Relaxed structures from a DFT study of SiC adsorbed on Mo(321)

They can include metastable forms and reference structures, such as a clean host or a free molecule. Learned potentials proposed many of the starting structures, and made any amorphous part.

A slab (CMo66Si), relaxed in rev-vdW-DF2 with the first 30 atoms held:
68
Lattice="9.9571 0 0 -1.9914 11.1768 0 0 0 22.5" pbc="T T F"
Mo 0 0 6
Mo 7.966 1.863 6
Mo 5.974 3.726 6
Mo 3.983 5.588 6
Mo 1.991 7.451 6
Mo 0 9.314 6
Mo 2.987 0.532 6.841
Mo 0.996 2.395 6.841
Mo 8.961 4.258 6.841
Mo 6.97 6.121 6.841
Mo 4.978 7.983 6.841
Mo 2.987 9.846 6.841
Mo 5.974 1.065 7.683
Mo 3.983 2.927 7.683
Mo 1.991 4.79 7.683
Mo 0 6.653 7.683
Mo 7.966 8.516 7.683
Mo 5.974 10.379 7.683
Mo 8.961 1.597 8.525
Mo 6.97 3.46 8.525
Mo 4.978 5.322 8.525
Mo 2.987 7.185 8.525
Mo 0.996 9.048 8.525
Mo -0.996 10.911 8.525
Mo 3.983 0.266 9.366
Mo 1.991 2.129 9.366
Mo 0 3.992 9.366
Mo 7.966 5.854 9.366
Mo 5.974 7.717 9.366
Mo 3.983 9.58 9.366
Mo 6.984 0.797 10.214
Mo 4.993 2.659 10.226
Mo 3.005 4.514 10.22
Mo 1.018 6.375 10.227
Mo -0.962 8.221 10.192
Mo 6.961 10.117 10.162
Mo 0.035 1.301 11.076
Mo 8 3.171 11.077
Mo 6.005 5.03 11.072
Mo 4.021 6.894 11.08
Mo 2.036 8.76 11.079
Mo 0.062 10.638 11.053
Mo 3.025 1.848 11.912
Mo 1.034 3.68 11.93
Mo -0.962 5.565 11.913
Mo 6.979 7.406 11.91
Mo 5.017 9.316 11.914
Mo 3.043 11.172 11.908
Mo 8.003 9.766 12.508
Mo 7.982 0.545 12.82
Mo 5.992 2.401 12.786
Mo 3.997 4.274 12.791
Mo 2.005 6.106 12.783
Mo 0.052 7.961 12.801
Mo 8.916 3.028 13.505
Mo 6.927 4.79 13.501
Mo 4.956 6.665 13.497
Mo 3.014 8.526 13.502
Mo 0.966 10.386 13.529
Mo 0.899 0.995 13.607
Mo 3.917 1.588 14.225
Mo 1.944 3.424 14.236
Mo 7.959 7.205 14.24
Mo 3.881 10.9 14.245
Mo -0.032 5.309 14.253
Mo 6.105 9.207 14.297
C 7.336 10.894 14.316
Si -1.158 9.679 14.94

A slab (CMo66Si), relaxed in rev-vdW-DF2 with the first 30 atoms held:
68
Lattice="9.9571 0 0 -1.9914 11.1768 0 0 0 22.5" pbc="T T F"
Mo 0 0 6
Mo 7.966 1.863 6
Mo 5.974 3.726 6
Mo 3.983 5.588 6
Mo 1.991 7.451 6
Mo 0 9.314 6
Mo 2.987 0.532 6.841
Mo 0.996 2.395 6.841
Mo 8.961 4.258 6.841
Mo 6.97 6.121 6.841
Mo 4.978 7.983 6.841
Mo 2.987 9.846 6.841
Mo 5.974 1.065 7.683
Mo 3.983 2.927 7.683
Mo 1.991 4.79 7.683
Mo 0 6.653 7.683
Mo 7.966 8.516 7.683
Mo 5.974 10.379 7.683
Mo 8.961 1.597 8.525
Mo 6.97 3.46 8.525
Mo 4.978 5.322 8.525
Mo 2.987 7.185 8.525
Mo 0.996 9.048 8.525
Mo -0.996 10.911 8.525
Mo 3.983 0.266 9.366
Mo 1.991 2.129 9.366
Mo 0 3.992 9.366
Mo 7.966 5.854 9.366
Mo 5.974 7.717 9.366
Mo 3.983 9.58 9.366
Mo 6.998 0.777 10.198
Mo 4.993 2.651 10.208
Mo 2.994 4.518 10.176
Mo 1.015 6.377 10.234
Mo -0.974 8.246 10.22
Mo 6.992 10.098 10.216
Mo 0.048 1.303 11.068
Mo 8.018 3.185 11.06
Mo 6.019 5.033 11.071
Mo 4.012 6.895 11.062
Mo 2.029 8.757 11.071
Mo 0.039 10.621 11.088
Mo 3.017 1.854 11.924
Mo 1.026 3.722 11.896
Mo -0.958 5.587 11.911
Mo 7.006 7.412 11.927
Mo 5.018 9.283 11.915
Mo 3.009 11.141 11.921
Mo 6.091 2.305 12.705
Mo 3.985 4.263 12.653
Mo 8.017 0.505 12.769
Mo 1.996 6.12 12.764
Mo 0.013 8.004 12.796
Mo 7.983 9.831 12.775
Mo 1 1.084 13.507
Mo 8.969 2.95 13.473
Mo 2.956 8.517 13.496
Mo 0.951 10.404 13.504
Mo 6.87 4.74 13.584
Mo 4.913 6.709 13.566
Mo -0.04 5.301 14.23
Mo 7.918 7.155 14.236
Mo 5.966 9.044 14.239
Mo 3.943 10.88 14.214
Mo 4.05 1.791 14.278
C 5.397 3.408 14.338
Mo 1.908 3.486 14.294
Si 4.212 4.64 15.163
